Relaxed structures: TiGeTe4

In TiGeTe4, one Te atom in 24 (site 4 of 4) was replaced by P, Se or Sb. All runs used one cell of 36 atoms, in which the atoms and the lattice relaxed.

TiGeTe4 (Cmc21), relaxed in rVV10:
{"group": "Cmc2_1", "cell": {"a": 3.974, "b": 16.12, "c": 11.015}, "sites": [["Ge", "4a", 0, 0.2706, 0.6841], ["Te", "4a", 0, 0.1182, 0.2289], ["Te", "4a", 0, 0.2259, 0.927], ["Te", "4a", 0, 0.396, 0.1875], ["Te", "4a", 0, 0.4777, 0.9668], ["Ti", "4a", 0, 0.1527, 0.5011]]}

TiGeTe4 (Cmc21), relaxed in r2SCAN+D3(BJ)-ATM:
{"group": "Cmc2_1", "cell": {"a": 3.911, "b": 16.115, "c": 10.857}, "sites": [["Ge", "4a", 0, 0.2696, 0.6857], ["Te", "4a", 0, 0.1218, 0.2287], ["Te", "4a", 0, 0.2255, 0.9257], ["Te", "4a", 0, 0.3942, 0.1865], ["Te", "4a", 0, 0.4735, 0.9673], ["Ti", "4a", 0, 0.1554, 0.5016]]}

TiGeTe4 (Cmc21), relaxed in HSE06+D3(BJ):
{"group": "Cmc2_1", "cell": {"a": 3.828, "b": 15.151, "c": 10.597}, "sites": [["Ge", "4a", 0, 0.27, 0.6821], ["Te", "4a", 0, 0.1158, 0.2297], ["Te", "4a", 0, 0.2226, 0.9255], ["Te", "4a", 0, 0.3978, 0.1892], ["Te", "4a", 0, 0.4854, 0.9684], ["Ti", "4a", 0, 0.1507, 0.5006]]}

P substituting for Te (site 4 of 4) in TiGeTe4 (Cmc21), 1 in 24, relaxed in r2SCAN+D3(BJ):
36
Lattice="-5.7766 -8.0038 0.0028 5.7766 -8.0038 0.0028 0 -0.0041 10.8426" pbc="T T T"
Ti 0.009 -13.523 0.009
Ti -1.934 -5.519 0.006
Ti 1.926 -5.543 0.011
Ge -0.005 -11.696 2.034
Te -3.851 -6.334 2.025
Te -0.009 -6.343 2.016
Te 3.86 -6.343 2.016
Ge -1.92 -3.692 2.031
Ge 1.926 -3.735 2.032
Te -1.965 -9.926 2.53
Te 1.926 -9.913 2.511
Te 0.04 -1.922 2.527
Te 0.008 -12.418 4.624
Te 1.926 -4.52 4.617
Te -1.934 -4.414 4.621
P -3.851 -8.804 5.056
Te -0.051 -8.37 5.073
Te 3.902 -8.37 5.073
Ti -2.009 -10.458 5.424
Ti 1.926 -10.446 5.426
Ti 0.083 -2.454 5.421
Ge -1.956 -12.27 7.449
Ge 1.926 -12.282 7.435
Te -0.012 -9.661 7.441
Te 3.863 -9.661 7.441
Te -3.851 -9.568 7.384
Ge 0.03 -4.266 7.447
Te -0.004 -14.049 7.901
Te 1.926 -6.074 7.92
Te -1.921 -6.045 7.898
Te 1.926 -11.566 10.044
Te -1.932 -11.588 10.056
Te 0.007 -3.584 10.053
Te -3.851 -7.599 10.468
Te -0.011 -7.627 10.476
Te 3.862 -7.627 10.476

P substituting for Te (site 4 of 4) in TiGeTe4 (Cmc21), 1 in 24, relaxed in rVV10:
36
Lattice="-5.8761 -8.0803 0.0057 5.8761 -8.0803 0.0057 0 -0.008 11.0264" pbc="T T T"
Ti 0.01 -13.682 0.009
Ti -1.969 -5.602 0.003
Ti 1.959 -5.626 0.006
Ge -0.006 -11.792 2.062
Te -3.917 -6.414 2.071
Te -0.01 -6.421 2.058
Te 3.927 -6.421 2.058
Ge 1.959 -3.753 2.052
Ge -1.953 -3.711 2.057
Te -2.001 -9.973 2.577
Te 1.959 -9.965 2.56
Te 0.042 -1.893 2.571
Te 0.006 -12.524 4.722
Te 1.959 -4.552 4.709
Te -1.965 -4.444 4.716
P -3.917 -8.86 5.154
Te -0.049 -8.42 5.156
Te 3.967 -8.42 5.156
Ti -2.052 -10.522 5.516
Ti 1.959 -10.52 5.518
Ti 0.093 -2.441 5.51
Te -3.917 -9.647 7.527
Ge -1.988 -12.404 7.564
Ge 1.959 -12.421 7.551
Te -0.013 -9.74 7.577
Te 3.93 -9.74 7.577
Ge 0.029 -4.324 7.559
Te -0.005 -14.231 8.04
Te -1.954 -6.151 8.034
Te 1.959 -6.177 8.056
Te -1.964 -11.719 10.245
Te 1.959 -11.696 10.233
Te 0.005 -3.639 10.239
Te -3.917 -7.71 10.642
Te -0.011 -7.74 10.648
Te 3.928 -7.74 10.648

P substituting for Te (site 4 of 4) in TiGeTe4 (Cmc21), 1 in 24, relaxed in r2SCAN+D3(BJ)-ATM:
36
Lattice="-5.7844 -8.0628 0.0024 5.7844 -8.0628 0.0024 0 -0.0036 10.8604" pbc="T T T"
Ti 0.008 -13.614 0.01
Ti -1.936 -5.551 0.008
Ti 1.928 -5.576 0.013
Ge -0.006 -11.785 2.04
Te -3.856 -6.371 2.024
Te -0.009 -6.381 2.018
Te 3.865 -6.381 2.018
Ge 1.928 -3.766 2.038
Ge -1.922 -3.722 2.037
Te -1.969 -10.013 2.533
Te 1.928 -10 2.513
Te 0.04 -1.95 2.531
Te 0.008 -12.502 4.631
Te 1.928 -4.548 4.624
Te -1.936 -4.44 4.629
P -3.856 -8.893 5.062
Te -0.051 -8.455 5.079
Te 3.907 -8.455 5.079
Ti -2.012 -10.544 5.432
Ti 1.928 -10.531 5.436
Ti 0.084 -2.481 5.43
Te -0.012 -9.74 7.45
Te 3.868 -9.74 7.45
Te -3.856 -9.647 7.392
Ge -1.959 -12.358 7.464
Ge 1.928 -12.37 7.451
Ge 0.031 -4.296 7.462
Te -0.005 -14.139 7.912
Te -1.923 -6.076 7.91
Te 1.928 -6.106 7.932
Te -1.935 -11.679 10.073
Te 1.928 -11.658 10.06
Te 0.007 -3.617 10.07
Te -0.011 -7.656 10.492
Te 3.867 -7.656 10.492
Te -3.856 -7.629 10.483

P substituting for Te (site 4 of 4) in TiGeTe4 (Cmc21), 1 in 24, relaxed in HSE06+D3(BJ):
36
Lattice="-5.6667 -7.5812 0.0058 5.6667 -7.5812 0.0058 0 -0.008 10.5954" pbc="T T T"
Ti 1.889 -5.314 0.005
Ge -1.885 -3.486 1.949
Ge 1.889 -3.523 1.949
Ge -0.004 -11.068 1.955
Te -3.778 -6.046 2.02
Te -0.009 -6.048 2.005
Te 3.787 -6.048 2.005
Te -1.926 -9.315 2.476
Te 1.889 -9.307 2.459
Te 0.037 -1.734 2.47
Te 0.009 -11.796 4.521
Te 1.889 -4.309 4.51
Te -1.898 -4.215 4.515
P -3.778 -8.186 4.95
Te -0.048 -7.783 4.974
Te 3.826 -7.783 4.974
Ti -1.965 -9.851 5.292
Ti 1.889 -9.837 5.296
Ti 0.076 -2.269 5.286
Ge 1.889 -11.647 7.235
Te -3.778 -9.016 7.243
Ge 0.031 -4.057 7.246
Ge -1.92 -11.639 7.252
Te -0.014 -9.114 7.305
Te 3.791 -9.114 7.305
Te -0.002 -13.396 7.73
Te -1.886 -5.815 7.724
Te 1.889 -5.848 7.749
Te -1.896 -10.948 9.829
Te 1.889 -10.925 9.817
Te 0.007 -3.366 9.824
Te -3.778 -7.35 10.251
Te -0.013 -7.379 10.256
Te 3.79 -7.379 10.256
Ti 0.01 -12.877 10.601
Ti -1.899 -5.296 10.595

Se substituting for Te (site 4 of 4) in TiGeTe4 (Cmc21), 1 in 24, relaxed in r2SCAN+D3(BJ):
36
Lattice="-5.8394 -7.988 -0.0046 5.8394 -7.988 -0.0046 0 0.0064 10.8338" pbc="T T T"
Ti 0.006 -13.489 0.013
Ti -1.952 -5.501 0.018
Ti 1.946 -5.52 0.012
Ge 0.002 -11.651 2.01
Te -3.893 -6.305 2.035
Te -0.005 -6.307 2.018
Te 3.898 -6.307 2.018
Ge -1.949 -3.663 2.015
Ge 1.946 -3.688 2.004
Te -1.964 -9.909 2.473
Te 1.946 -9.896 2.479
Te 0.018 -1.921 2.478
Te 0.005 -12.366 4.608
Te -1.951 -4.378 4.613
Te 1.946 -4.432 4.604
Se -3.893 -8.658 5.085
Te -0.042 -8.363 5.055
Te 3.935 -8.363 5.055
Ti -1.975 -10.461 5.424
Ti 1.946 -10.434 5.424
Ti 0.029 -2.473 5.429
Ge -1.952 -12.292 7.417
Ge 1.946 -12.272 7.418
Te -0.007 -9.655 7.427
Te 3.9 -9.655 7.427
Te -3.893 -9.616 7.416
Ge 0.006 -4.304 7.422
Te 0.007 -14.033 7.883
Te 1.946 -6.061 7.893
Te -1.953 -6.045 7.887
Te -1.954 -11.567 10.016
Te 1.946 -11.555 10.022
Te 0.007 -3.579 10.02
Te -3.893 -7.566 10.485
Te -0.008 -7.583 10.474
Te 3.901 -7.583 10.474

Se substituting for Te (site 4 of 4) in TiGeTe4 (Cmc21), 1 in 24, relaxed in rVV10:
36
Lattice="-5.9389 -8.0598 -0.0022 5.9389 -8.0598 -0.0022 0 0.003 11.0128" pbc="T T T"
Ti 0.006 -13.639 0.012
Ti -1.986 -5.579 0.015
Ti 1.98 -5.6 0.009
Ge 0.003 -11.739 2.033
Ge -1.982 -3.679 2.035
Ge 1.98 -3.705 2.024
Te -3.959 -6.379 2.081
Te -0.006 -6.381 2.062
Te 3.965 -6.381 2.062
Te -2 -9.952 2.519
Te 1.98 -9.94 2.526
Te 0.02 -1.892 2.522
Te 0.005 -12.465 4.702
Te 1.98 -4.464 4.695
Te -1.984 -4.406 4.704
Te -0.044 -8.404 5.136
Te 4.003 -8.404 5.136
Se -3.959 -8.706 5.163
Ti -2.012 -10.526 5.513
Ti 1.98 -10.5 5.512
Ti 0.032 -2.467 5.515
Ge -1.987 -12.421 7.529
Ge 1.98 -12.404 7.528
Ge 0.007 -4.361 7.532
Te -3.959 -9.684 7.554
Te -0.007 -9.727 7.561
Te 3.966 -9.727 7.561
Te 0.006 -14.207 8.016
Te 1.98 -6.163 8.027
Te -1.986 -6.147 8.018
Te -1.987 -11.688 10.2
Te 1.98 -11.676 10.206
Te 0.007 -3.629 10.203
Te -0.008 -7.692 10.644
Te 3.967 -7.692 10.644
Te -3.959 -7.672 10.655

Se substituting for Te (site 4 of 4) in TiGeTe4 (Cmc21), 1 in 24, relaxed in r2SCAN+D3(BJ)-ATM:
36
Lattice="-5.8468 -8.048 -0.0046 5.8468 -8.048 -0.0046 0 0.0064 10.8504" pbc="T T T"
Ti 0.004 -13.581 0.015
Ti 1.949 -5.553 0.014
Ti -1.953 -5.533 0.019
Ge 0.001 -11.74 2.016
Te -3.898 -6.34 2.036
Te -0.004 -6.346 2.02
Te 3.902 -6.346 2.02
Ge -1.95 -3.692 2.02
Ge 1.949 -3.718 2.011
Te -1.968 -9.995 2.475
Te 1.949 -9.985 2.481
Te 0.019 -1.947 2.479
Te 0.003 -12.452 4.616
Te 1.949 -4.459 4.611
Te -1.952 -4.404 4.62
Se -3.898 -8.749 5.09
Te -0.042 -8.452 5.062
Te 3.94 -8.452 5.062
Ti -1.978 -10.548 5.434
Ti 1.949 -10.522 5.434
Ti 0.029 -2.5 5.439
Ge -1.956 -12.382 7.432
Ge 1.949 -12.364 7.432
Te -3.898 -9.696 7.426
Te -0.007 -9.737 7.437
Te 3.905 -9.737 7.437
Ge 0.007 -4.334 7.436
Te 0.006 -14.125 7.893
Te -1.955 -6.077 7.897
Te 1.949 -6.095 7.902
Te -1.957 -11.661 10.032
Te 1.949 -11.649 10.038
Te 0.008 -3.613 10.036
Te -3.898 -7.596 10.499
Te -0.008 -7.616 10.49
Te 3.906 -7.616 10.49

Se substituting for Te (site 4 of 4) in TiGeTe4 (Cmc21), 1 in 24, relaxed in HSE06+D3(BJ):
36
Lattice="-5.7237 -7.5732 -0.0045 5.7237 -7.5732 -0.0045 0 0.006 10.5846" pbc="T T T"
Ti 0.007 -12.85 0.003
Ti -1.915 -5.277 0.007
Ti 1.908 -5.297 0
Ge 0.003 -11.045 1.929
Ge -1.911 -3.471 1.933
Ge 1.908 -3.493 1.921
Te -3.816 -6.026 2.021
Te -0.005 -6.024 1.999
Te 3.821 -6.024 1.999
Te -1.923 -9.319 2.425
Te 1.908 -9.306 2.429
Te 0.016 -1.746 2.43
Te 0.007 -11.763 4.502
Te -1.915 -4.19 4.507
Te 1.908 -4.232 4.497
Te -0.036 -7.779 4.947
Te 3.852 -7.779 4.947
Se -3.816 -8.044 4.978
Ti -1.934 -9.854 5.29
Ti 1.908 -9.829 5.291
Ti 0.026 -2.281 5.294
Ge -1.913 -11.659 7.21
Ge 1.908 -11.637 7.212
Ge 0.005 -4.086 7.214
Te -3.816 -9.065 7.269
Te -0.009 -9.108 7.285
Te 3.825 -9.108 7.285
Te 0.009 -13.382 7.71
Te -1.917 -5.808 7.714
Te 1.908 -5.826 7.719
Te -1.916 -10.931 9.783
Te 1.908 -10.917 9.791
Te 0.008 -3.358 9.788
Te -0.009 -7.343 10.244
Te 3.825 -7.343 10.244
Te -3.816 -7.325 10.256

Sb substituting for Te (site 4 of 4) in TiGeTe4 (Cmc21), 1 in 24, relaxed in r2SCAN+D3(BJ):
36
Lattice="-5.8059 -8.0092 0.0246 5.8059 -8.0092 0.0246 0 -0.0348 10.8516" pbc="T T T"
Ti 1.935 -5.536 0.032
Te -3.871 -6.332 2.009
Te -0.004 -6.347 2.035
Te 3.874 -6.347 2.035
Ge -1.932 -3.712 2.029
Ge 1.935 -3.718 2.049
Ge -0.003 -11.722 2.054
Te 1.935 -9.946 2.546
Te -1.953 -9.942 2.586
Te 0.018 -1.932 2.561
Te 1.935 -4.474 4.636
Te -1.94 -4.435 4.63
Te 0.005 -12.444 4.654
Sb -3.871 -8.374 5.043
Te -0.026 -8.384 5.131
Te 3.896 -8.384 5.131
Ti 0.015 -2.499 5.44
Ti -1.95 -10.508 5.464
Ti 1.935 -10.504 5.454
Te -3.871 -9.683 7.44
Ge 1.935 -12.357 7.469
Ge -1.949 -12.33 7.488
Te 0.004 -9.711 7.48
Te 3.867 -9.711 7.48
Ge 0.014 -4.321 7.463
Te -0.006 -14.108 7.935
Te -1.929 -6.099 7.91
Te 1.935 -6.096 7.935
Te -1.932 -11.645 10.1
Te 1.935 -11.641 10.08
Te -0.003 -3.636 10.075
Te -3.871 -7.664 10.483
Te -0.001 -7.661 10.506
Te 3.871 -7.661 10.506
Ti 0.003 -13.585 10.89
Ti -1.939 -5.576 10.865

Sb substituting for Te (site 4 of 4) in TiGeTe4 (Cmc21), 1 in 24, relaxed in rVV10:
36
Lattice="-5.9064 -8.0877 0.0267 5.9064 -8.0877 0.0267 0 -0.0374 11.0348" pbc="T T T"
Ti 1.969 -5.618 0.029
Te -3.938 -6.413 2.047
Ge -1.964 -3.733 2.05
Ge -0.004 -11.821 2.076
Te -0.003 -6.426 2.078
Te 3.94 -6.426 2.078
Ge 1.969 -3.735 2.069
Te -1.987 -9.992 2.64
Te 1.969 -10 2.595
Te 0.018 -1.905 2.613
Te 0.003 -12.553 4.75
Te -1.972 -4.466 4.723
Te 1.969 -4.5 4.729
Sb -3.938 -8.408 5.127
Te -0.02 -8.435 5.214
Te 3.958 -8.435 5.214
Ti 1.969 -10.582 5.543
Ti 0.013 -2.492 5.529
Ti -1.982 -10.58 5.556
Ge -1.98 -12.468 7.602
Ge 1.969 -12.497 7.585
Te -3.938 -9.768 7.568
Te 0.004 -9.793 7.616
Te 3.933 -9.793 7.616
Ge 0.011 -4.381 7.576
Te -1.963 -6.205 8.047
Te -0.006 -14.292 8.074
Te 1.969 -6.197 8.071
Te -1.964 -11.778 10.288
Te 1.969 -11.775 10.269
Te -0.005 -3.69 10.261
Te -3.938 -7.782 10.651
Te 0 -7.774 10.679
Te 3.937 -7.774 10.679
Ti -1.973 -5.666 11.044
Ti 0.004 -13.753 11.071

Sb substituting for Te (site 4 of 4) in TiGeTe4 (Cmc21), 1 in 24, relaxed in r2SCAN+D3(BJ)-ATM:
36
Lattice="-5.813 -8.0692 0.0251 5.813 -8.0692 0.0251 0 -0.0357 10.8695" pbc="T T T"
Ti 1.938 -5.568 0.034
Te -3.875 -6.369 2.01
Te -0.004 -6.386 2.037
Te 3.879 -6.386 2.037
Ge -1.935 -3.743 2.036
Ge -0.003 -11.812 2.062
Ge 1.938 -3.749 2.055
Te -1.956 -10.03 2.591
Te 1.938 -10.034 2.552
Te 0.018 -1.961 2.566
Te -1.943 -4.463 4.638
Te 1.938 -4.502 4.644
Te 0.005 -12.532 4.663
Sb -3.875 -8.462 5.047
Te -0.027 -8.472 5.14
Te 3.902 -8.472 5.14
Ti 0.015 -2.528 5.449
Ti -1.953 -10.597 5.474
Ti 1.938 -10.593 5.465
Te -3.875 -9.762 7.449
Ge -1.953 -12.421 7.504
Ge 1.938 -12.449 7.485
Te 0.004 -9.795 7.491
Te 3.871 -9.795 7.491
Ge 0.016 -4.352 7.478
Te -0.008 -14.201 7.947
Te -1.93 -6.132 7.922
Te 1.938 -6.132 7.946
Te -1.935 -11.739 10.117
Te 1.938 -11.735 10.098
Te -0.002 -3.67 10.092
Te -3.875 -7.694 10.499
Te 0 -7.692 10.522
Te 3.876 -7.692 10.522
Ti 0.002 -13.677 10.91
Ti -1.94 -5.608 10.884

Sb substituting for Te (site 4 of 4) in TiGeTe4 (Cmc21), 1 in 24, relaxed in HSE06+D3(BJ):
36
Lattice="-5.687 -7.5928 0.0244 5.687 -7.5928 0.0244 0 -0.0334 10.6035" pbc="T T T"
Ti 1.896 -5.312 0.022
Ge -1.891 -3.509 1.943
Ge -0.005 -11.102 1.968
Te -0.006 -6.061 2.019
Te 3.797 -6.061 2.019
Te -3.791 -6.047 1.989
Ge 1.896 -3.516 1.966
Te -1.912 -9.34 2.524
Te 1.896 -9.346 2.488
Te 0.017 -1.748 2.5
Te 0.002 -11.828 4.545
Te 1.896 -4.274 4.53
Te -1.898 -4.235 4.52
Sb -3.791 -7.787 4.947
Te -0.016 -7.809 5.021
Te 3.808 -7.809 5.021
Ti -1.91 -9.898 5.334
Ti 1.896 -9.895 5.323
Ti 0.015 -2.306 5.31
Ge -1.911 -11.692 7.284
Ge 1.896 -11.718 7.26
Te 0.003 -9.162 7.341
Te 3.788 -9.162 7.341
Te -3.791 -9.143 7.309
Ge 0.015 -4.1 7.26
Te -1.889 -5.862 7.739
Te -0.006 -13.455 7.763
Te 1.896 -5.862 7.768
Te 1.896 -11 9.847
Te -0.003 -3.411 9.845
Te -1.893 -11.004 9.869
Te -3.791 -7.425 10.254
Te -0.001 -7.42 10.281
Te 3.793 -7.42 10.281
Ti 0.004 -12.943 10.628
Ti -1.9 -5.35 10.604
